Relaxed crystal structures

Tl2SiSe3 (P-1), relaxed in HSEsol:
{"group": "P-1", "cell": {"a": 6.831, "b": 6.832, "c": 8.673, "alpha": 111.72, "beta": 90.61, "gamma": 112.92}, "sites": [["Tl", "2i", 0.0551, 0.3829, 0.1684], ["Tl", "2i", 0.3235, 0.2394, 0.6022], ["Si", "2i", 0.4536, 0.0686, 0.1802], ["Se", "2i", 0.1176, 0.9852, 0.2306], ["Se", "2i", 0.2879, 0.7414, 0.5921], ["Se", "2i", 0.4702, 0.7338, 0.9935]]}

Tl2CdSiSe4 (I-42m), relaxed in HSEsol:
{"group": "I-42m", "cell": {"a": 7.953, "c": 6.63}, "sites": [["Tl", "4c", 0, 0.5, 0], ["Si", "2a", 0, 0, 0], ["Cd", "2b", 0, 0, 0.5], ["Se", "8i", 0.1619, 0.1619, 0.2086]]}

TlTaSe3 (P63mc), relaxed in HSEsol:
{"group": "P6_3mc", "cell": {"a": 7.14, "c": 6.023}, "sites": [["Tl", "2b", "1/3", "2/3", 0.75], ["Ta", "2a", 0, 0, 0.042], ["Se", "6c", 0.1684, 0.8316, 0.2528]]}

Tl2Cd3Se4 (C222), relaxed in HSEsol:
{"group": "C222", "cell": {"a": 13.82, "b": 6.037, "c": 6.034}, "sites": [["Tl", "4k", 0.25, 0.25, 0.7256], ["Cd", "2b", 0, 0.5, 0], ["Cd", "2c", 0.5, 0, 0.5], ["Cd", "2d", 0, 0, 0.5], ["Se", "8l", 0.117, 0.252, 0.2526]]}

CdSe (P4/nmm), relaxed in HSEsol:
{"group": "P4/nmm", "origin": 1, "cell": {"a": 4.593, "c": 4.716}, "sites": [["Cd", "2a", 0, 0, 0], ["Se", "2c", 0, 0.5, 0.2999]]}
